Relaxed surfaces of Ir2As3Sb3 (R-3)

Miller indices refer to the conventional cell with roughly a = 12.5 Å, c = 15.3 Å. A slab's termination, or an adsorbate's site, needn't be the most stable one. Unless it was free, the lattice is the bulk crystal's, which may come from another functional.

A (10-11) slab (24 As, 16 Ir and 24 Sb atoms), relaxed in r2SCAN+rVV10 with the first 32 atoms held:
64
Lattice="8.897 0 0 0.0015 8.897 0 0 0 30.8256" pbc="T T F"
As 3.088 1.407 11.61
Sb 5.744 1.374 11.607
Sb 3.156 7.521 11.625
As 5.812 7.488 11.622
Sb 1.377 4.457 12.91
Sb 8.892 1.295 12.989
As 7.491 4.442 12.977
As 8.892 7.536 13.026
Ir 2.291 2.186 13.814
Ir 6.712 6.645 13.775
Ir 6.648 2.288 13.877
Ir 2.172 6.726 13.895
As 3.04 0.006 14.705
As 4.444 3.086 14.656
Sb 4.441 5.742 14.689
Sb 5.824 8.89 14.769
As 7.539 3.037 16.057
Sb 1.298 3.074 16.059
Sb 7.604 5.82 16.07
As 1.362 5.857 16.072
Sb 3.077 0.004 17.36
Sb 4.46 3.153 17.439
As 5.862 8.888 17.424
As 4.457 5.808 17.472
Ir 6.729 2.168 18.234
Ir 2.253 6.606 18.252
Ir 6.611 6.708 18.315
Ir 2.19 2.249 18.354
As 0.01 1.358 19.103
Sb 0.009 7.599 19.14
Sb 7.525 4.437 19.219
As 1.411 4.452 19.152
Sb 1.461 2.956 7.012
Sb 7.429 5.859 7.035
As 7.664 3.136 7.245
As 1.146 5.581 7.457
Sb 3.151 8.869 8.312
Sb 4.471 3.216 8.688
As 5.756 8.893 8.725
As 4.459 5.657 9.072
Ir 6.78 2.155 9.295
Ir 2.249 6.568 9.351
Ir 6.61 6.718 9.411
Ir 2.204 2.2 9.452
As 0.039 1.334 10.183
As 1.395 4.379 10.234
Sb 0.02 7.597 10.224
Sb 7.559 4.44 10.289
Sb 5.744 1.316 20.457
As 3.08 1.369 20.454
Sb 3.158 7.53 20.488
As 5.824 7.486 20.506
Sb 0 1.315 21.888
Sb 1.339 4.463 21.91
As 7.519 4.461 21.942
As 8.889 7.562 21.903
Ir 2.378 2.125 22.575
Ir 6.578 2.258 22.617
Ir 6.67 6.713 22.56
Ir 2.209 6.814 22.686
As 4.445 3.179 23.097
Sb 4.44 5.719 23.344
As 3.029 0.026 23.521
Sb 5.832 0.017 23.663

A (10-11) slab (24 As, 16 Ir and 24 Sb atoms), relaxed in r2SCAN+rVV10:
64
Lattice="8.897 0 0 0.0015 8.897 0 0 0 32.1022" pbc="T T F"
As 5.8 8.317 7.584
Sb 3.149 8.556 7.584
Sb 1.368 4.479 8.414
As 7.582 4.492 8.601
Sb 8.88 1.263 8.705
As 8.888 7.682 9.052
Ir 6.726 6.691 9.291
Ir 2.308 2.161 9.367
Ir 6.693 2.365 9.493
Ir 2.155 6.785 9.45
As 4.454 3.122 10.125
Sb 4.436 5.774 10.136
As 3.07 0.033 10.33
Sb 5.778 0.066 10.292
As 7.541 3.044 11.602
Sb 1.32 3.07 11.555
As 1.388 5.828 11.604
Sb 7.603 5.801 11.602
Sb 4.457 3.165 12.927
Sb 3.104 0.002 12.981
As 4.46 5.815 12.959
As 5.857 8.886 12.988
Ir 6.726 2.17 13.766
Ir 2.257 6.594 13.797
Ir 6.612 6.705 13.849
Ir 2.19 2.255 13.885
As 0.01 1.359 14.642
As 1.409 4.45 14.683
Sb 0.012 7.597 14.673
Sb 7.522 4.437 14.758
As 3.082 1.421 16.047
Sb 5.739 1.384 16.035
Sb 3.164 7.508 16.067
As 5.821 7.471 16.055
Sb 1.38 4.455 17.344
Sb 8.891 1.296 17.429
As 7.494 4.442 17.419
As 8.893 7.533 17.461
Ir 6.713 6.637 18.217
Ir 2.291 2.187 18.253
Ir 6.646 2.299 18.305
Ir 2.176 6.723 18.337
As 3.046 0.006 19.114
As 4.442 3.077 19.143
Sb 5.799 8.891 19.121
Sb 4.446 5.727 19.175
Sb 1.3 3.092 20.501
As 7.514 3.064 20.498
As 1.362 5.849 20.5
Sb 7.583 5.823 20.547
Sb 3.125 8.827 21.81
As 5.832 8.86 21.772
Sb 4.467 3.119 21.967
As 4.449 5.771 21.977
Ir 2.21 6.528 22.61
Ir 6.748 2.107 22.652
Ir 6.595 6.731 22.736
Ir 2.177 2.202 22.811
As 0.015 1.211 23.05
Sb 0.023 7.63 23.397
As 1.321 4.401 23.501
Sb 7.535 4.413 23.688
Sb 5.754 0.337 24.519
As 3.103 0.576 24.518

A (11-20) slab (24 As, 16 Ir and 24 Sb atoms), relaxed in r2SCAN+rVV10 with the first 26 atoms held:
64
Lattice="8.897 0 0 -0.0029 12.5812 0 0 0 26.0156" pbc="T T F"
As 1.359 2.143 10.572
Sb 7.601 2.17 10.597
As 3.085 8.444 10.564
Sb 5.741 8.47 10.585
As 4.441 5.103 11.531
Ir 6.645 6.218 11.544
Sb 0.003 11.323 11.509
Ir 2.251 0.072 11.584
As 4.454 1.187 11.597
Ir 2.288 6.335 11.572
Sb 8.889 7.549 11.619
Ir 6.605 12.536 11.557
Sb 1.295 4.12 12.531
Sb 3.152 10.401 12.543
As 7.536 4.148 12.556
As 5.807 10.427 12.564
Sb 4.457 3.088 13.452
As 8.887 9.4 13.523
As 1.408 0.958 13.743
As 3.037 7.247 13.743
Sb 7.522 0.922 13.801
Sb 5.82 7.211 13.798
Ir 2.187 3.081 14.737
Ir 6.726 3.222 14.71
Ir 2.168 9.359 14.71
Ir 6.707 9.5 14.682
Sb 5.826 0.956 7.33
Sb 7.53 7.23 7.345
Sb 4.464 9.418 7.287
As 3.113 1.047 7.406
As 8.885 3.046 7.447
As 1.341 7.304 7.395
Ir 2.044 2.983 8.483
Ir 6.811 3.169 8.461
Ir 2.27 9.276 8.526
Ir 6.677 9.47 8.512
Sb 1.338 5.426 9.27
As 7.485 5.4 9.348
Sb 3.117 11.721 9.267
As 5.864 11.696 9.338
Sb 4.435 3.199 9.588
As 0.012 9.466 9.569
Sb 3.114 5.336 15.595
As 5.841 5.308 15.642
Sb 1.326 11.628 15.607
As 7.5 11.604 15.656
As 0.01 3.25 15.928
Sb 4.433 9.552 16.007
As 3.091 2.217 16.881
Sb 5.74 2.254 16.935
As 1.355 8.491 16.898
Sb 7.599 8.538 16.957
Sb -0.002 5.323 17.597
As 4.449 11.715 17.574
Ir 2.285 0.052 17.685
Ir 6.533 6.253 17.679
Ir 2.306 6.376 17.706
Ir 6.671 12.504 17.668
As 4.448 7.459 17.788
Sb 8.894 1.273 17.891
As 5.784 4.2 18.798
Sb 1.349 10.433 18.85
As 7.561 10.518 18.8
Sb 3.109 4.123 18.859

A (01-12) slab (24 As, 16 Ir and 24 Sb atoms), relaxed in r2SCAN+rVV10 with the first 26 atoms held:
64
Lattice="8.897 0 0 0 12.5832 0 0 0 26.0164" pbc="T T F"
Sb 1.299 2.179 10.589
As 7.541 2.154 10.561
As 5.813 8.438 10.572
Sb 3.158 8.458 10.598
Ir 6.731 0 11.487
Sb 4.443 5.033 11.507
Ir 6.713 6.319 11.499
As 0.011 11.396 11.528
Sb 4.462 1.258 11.621
Ir 2.173 6.292 11.641
As 8.893 7.479 11.599
Ir 2.191 12.556 11.628
Sb 7.605 4.113 12.539
Sb 5.747 10.416 12.529
As 1.364 4.138 12.566
As 3.091 10.437 12.555
As 4.458 3.113 13.522
Sb 8.895 9.383 13.451
Sb 7.526 0.909 13.787
As 1.412 0.967 13.751
Sb 5.826 7.204 13.789
As 3.043 7.258 13.753
Ir 2.255 3.126 14.637
Ir 2.294 9.43 14.664
Ir 6.612 3.153 14.754
Ir 6.651 9.457 14.781
Sb 8.888 3.121 7.282
Sb 7.483 7.226 7.345
Sb 5.866 0.915 7.357
As 3.156 1.037 7.384
As 1.3 7.359 7.393
As 4.457 9.334 7.441
Ir 2.236 3.048 8.447
Ir 2.356 9.337 8.404
Ir 6.482 9.396 8.538
Ir 6.731 3.115 8.588
Sb 1.348 5.447 9.271
As 7.5 5.389 9.333
Sb 3.104 11.735 9.275
As 5.852 11.675 9.342
As 4.458 3.173 9.569
Sb 8.892 9.488 9.587
Sb 3.109 5.356 15.607
Sb 1.355 11.648 15.595
As 7.528 11.58 15.642
As 5.832 5.295 15.655
As 4.449 9.544 15.932
Sb 0.009 3.258 16.01
As 5.809 2.208 16.897
Sb 1.291 8.544 16.934
As 7.542 8.511 16.878
Sb 3.157 2.236 16.954
Ir 6.784 0.058 17.591
As 0.004 5.422 17.572
Ir 6.709 6.311 17.583
Sb 4.454 11.613 17.611
As 0.008 1.167 17.794
Ir 2.199 6.249 17.763
Ir 2.112 12.573 17.786
Sb 4.449 7.563 17.887
As 3.12 4.214 18.808
Sb 5.806 4.159 18.824
Sb 7.537 10.43 18.827
As 1.318 10.481 18.818

A (31-42) slab (48 As, 32 Ir and 48 Sb atoms), relaxed in r2SCAN+rVV10:
128
Lattice="8.897 0 0 -0.0058 28.1333 0 0 0 27.7299" pbc="T T F"
As 8.851 2.981 7.23
Ir 1.969 2.725 8.325
Ir 6.849 2.94 8.376
Sb 8.849 25.581 8.934
As 1.323 7.085 9.101
Sb 7.517 7.064 9.053
Sb 5.849 20.883 9.12
Sb 4.417 2.363 9.157
As 3.151 20.921 9.213
As 4.478 11.694 9.317
Sb 3.185 24.407 9.646
As 1.316 0.927 9.699
Sb 7.56 0.938 9.714
Ir 6.612 26.639 9.708
Ir 2.163 26.758 9.708
Sb 1.256 10.494 9.764
Sb 4.472 9.091 9.922
Ir 6.598 12.7 9.883
Ir 2.394 12.803 9.931
As 4.415 27.815 9.905
Sb 1.33 4.541 9.975
As 7.498 4.484 10.047
As 3.151 15.126 9.975
Sb 5.801 15.213 9.962
As 5.677 24.483 10.03
As 7.642 10.563 10.075
Sb 3.104 18.356 10.058
As 8.878 23.076 10.073
As 5.786 18.337 10.207
Sb 0.025 13.802 10.384
Ir 2.122 22.375 10.932
Ir 2.18 8.405 11.033
Ir 6.715 22.542 11.036
Ir 6.745 8.587 11.124
As 4.44 3.186 11.729
Sb 8.888 17.027 11.689
As 1.405 26.581 11.927
Sb 7.59 26.512 12.017
As 0.011 7.921 12.114
Sb 4.42 21.894 12.143
Sb 5.759 12.533 12.247
As 3.042 12.577 12.195
Sb 1.291 1.886 12.253
As 7.529 1.895 12.285
Ir 6.64 4.188 12.353
Ir 2.292 4.28 12.405
Sb 4.463 0.508 12.461
As 3.088 6.615 12.503
Sb 5.745 6.632 12.53
Sb 3.157 15.905 12.535
Ir 6.593 18.222 12.516
Ir 2.232 18.311 12.534
As 1.339 20.608 12.514
As 5.81 15.92 12.577
Sb 7.592 20.624 12.573
Sb 1.35 24.06 12.807
Sb 3.077 10.007 12.914
As 8.88 14.536 12.916
As 7.516 24 12.908
As 5.831 9.969 12.99
Sb 8.89 5.326 13.065
As 4.43 19.309 13.056
Ir 6.722 0.074 13.744
Ir 2.196 28.063 13.691
Ir 2.17 13.991 13.986
Ir 6.69 14.135 14.038
As 3.061 4.096 14.74
Sb 0.003 8.739 14.665
As 4.457 22.889 14.674
Sb 5.815 4.058 14.815
As 1.371 18.198 14.822
As 0.007 27.662 14.814
Sb 7.537 18.139 14.923
Sb 3.148 7.433 15.2
As 5.805 7.45 15.227
Sb 1.294 21.574 15.157
As 7.548 21.59 15.216
Ir 6.654 23.887 15.196
Ir 2.294 23.976 15.214
As 3.077 26.278 15.153
Sb 5.729 26.293 15.195
Ir 6.601 9.784 15.325
Sb 4.43 13.557 15.268
Ir 2.252 9.877 15.377
As 1.363 12.17 15.444
Sb 3.133 1.532 15.483
As 5.851 1.488 15.535
Sb 7.602 12.179 15.477
As 8.881 6.143 15.616
Sb 4.466 20.304 15.587
Sb 1.297 15.686 15.713
As 7.481 15.617 15.803
As 4.453 10.879 16.001
Sb -0.001 25.171 16.04
Ir 2.148 5.478 16.606
Ir 6.712 5.66 16.697
Ir 2.172 19.656 16.694
Ir 6.765 19.823 16.798
Sb 8.868 0.263 17.346
As 3.101 23.861 17.523
As 1.25 3.502 17.655
As 1.395 9.58 17.683
As 3.21 17.715 17.7
As 0.009 19.122 17.657
Sb 5.783 23.842 17.672
Ir 6.498 1.262 17.798
Ir 2.295 1.365 17.847
Sb 4.421 4.974 17.808
Sb 7.562 9.524 17.755
As 4.472 14.383 17.825
Sb 3.086 26.985 17.768
As 5.736 27.072 17.755
Sb 7.637 3.571 17.966
Sb 1.332 13.127 18.016
As 7.576 13.138 18.031
Ir 6.724 15.44 18.022
Ir 2.275 15.559 18.022
Sb 5.702 17.791 18.084
As 4.415 2.371 18.413
As 5.736 21.277 18.517
As 7.57 6.98 18.629
Sb 4.476 11.702 18.573
Sb 3.038 21.315 18.61
Sb 1.375 7.001 18.676
Sb 0.038 16.617 18.796
Ir 2.043 11.125 19.354
Ir 6.923 11.34 19.405
As 0.042 11.084 20.5

A (10-11) slab (48 As, 32 Ir and 48 Sb atoms), relaxed in r2SCAN+rVV10:
128
Lattice="8.897 0 0 0.0029 17.7939 0 0 0 32.1288" pbc="T T F"
Sb 1.486 11.882 7.017
Sb 7.396 14.795 7.06
As 7.736 12.129 7.365
As 1.161 14.539 7.402
Sb 3.119 -0.001 8.444
Sb 3.092 8.849 8.384
Sb 4.464 12.104 8.634
As 5.783 17.777 8.627
As 5.826 8.876 8.658
Sb 4.453 3.186 8.78
As 4.467 5.718 9.057
As 4.435 14.542 9.105
Ir 6.775 11.047 9.301
Ir 6.685 2.081 9.421
Ir 2.226 15.465 9.357
Ir 2.332 6.644 9.505
Ir 2.194 11.107 9.455
Ir 6.571 15.6 9.451
Ir 2.229 2.18 9.557
Ir 6.532 6.781 9.554
As 1.382 4.434 10.114
Sb 7.563 4.429 10.125
As 0.006 1.342 10.189
Sb 0.012 7.578 10.217
As 0.036 10.219 10.205
Sb 8.887 16.495 10.24
As 1.388 13.287 10.253
Sb 7.556 13.346 10.315
Sb 5.735 1.346 11.625
As 3.074 1.396 11.615
As 3.092 10.346 11.612
Sb 5.756 10.297 11.611
Sb 3.136 16.438 11.638
As 5.819 7.544 11.681
Sb 3.162 7.617 11.662
As 5.809 16.393 11.671
Sb 1.371 4.463 12.811
As 7.488 4.441 12.858
Sb 1.372 13.356 12.923
Sb 8.887 1.298 12.966
As 8.897 7.531 13.002
Sb 0.003 10.191 12.991
As 7.501 13.337 12.996
As 8.887 16.431 13.034
Ir 2.284 2.194 13.794
Ir 6.721 6.642 13.769
Ir 2.298 11.091 13.83
Ir 6.713 15.536 13.802
Ir 6.647 2.295 13.86
Ir 2.172 6.726 13.882
Ir 6.657 11.196 13.891
Ir 2.165 15.622 13.911
As 4.44 3.091 14.642
As 3.037 0.013 14.698
Sb 4.443 5.737 14.673
As 3.042 8.905 14.707
As 4.449 11.987 14.678
Sb 4.439 14.64 14.709
Sb 5.832 8.89 14.772
Sb 5.829 17.792 14.779
As 7.539 3.043 16.033
Sb 1.296 3.085 16.03
As 1.363 5.854 16.048
Sb 7.606 5.81 16.053
As 7.54 11.937 16.081
Sb 1.296 11.981 16.076
As 1.364 14.748 16.096
Sb 7.607 14.706 16.098
Sb 3.073 -0.001 17.35
Sb 4.464 3.151 17.42
Sb 3.071 8.901 17.356
As 5.861 8.886 17.422
As 5.866 17.778 17.431
As 4.454 5.804 17.451
Sb 4.46 12.054 17.456
As 4.462 14.7 17.486
Ir 6.737 2.169 18.218
Ir 2.246 6.595 18.238
Ir 6.731 11.065 18.246
Ir 2.19 2.254 18.326
Ir 6.605 6.7 18.299
Ir 2.256 15.496 18.269
Ir 6.618 15.597 18.335
Ir 2.182 11.149 18.359
As 0.016 1.36 19.094
As 1.402 4.454 19.133
Sb 0.003 7.6 19.138
As 0.006 10.26 19.127
Sb 7.531 4.435 19.205
Sb 0.016 16.493 19.163
As 1.415 13.35 19.27
Sb 7.532 13.328 19.318
As 3.084 10.247 20.448
As 3.094 1.398 20.457
Sb 5.767 1.353 20.491
As 5.81 7.445 20.517
Sb 3.147 7.494 20.518
Sb 5.741 10.174 20.467
Sb 3.168 16.445 20.504
As 5.829 16.395 20.514
Sb 1.347 4.445 21.814
Sb 0.015 1.296 21.889
As 7.515 4.504 21.875
As 8.867 7.572 21.923
Sb 8.891 10.213 21.912
As 8.897 16.449 21.94
Sb 1.34 13.362 22.003
As 7.521 13.357 22.015
Ir 2.371 11.01 22.575
Ir 6.57 11.147 22.623
Ir 6.674 15.611 22.572
Ir 2.332 2.191 22.677
Ir 6.709 6.684 22.674
Ir 2.218 15.71 22.708
Ir 6.676 2.326 22.772
Ir 2.128 6.744 22.827
As 4.468 3.249 23.024
As 4.435 12.073 23.072
Sb 4.45 14.605 23.349
As 3.12 0.014 23.502
Sb 4.438 5.687 23.495
As 3.077 8.915 23.47
Sb 5.811 8.942 23.745
Sb 5.784 17.792 23.685
As 7.742 3.252 24.727
As 1.167 5.662 24.763
Sb 1.506 2.996 25.069
Sb 7.416 5.909 25.112
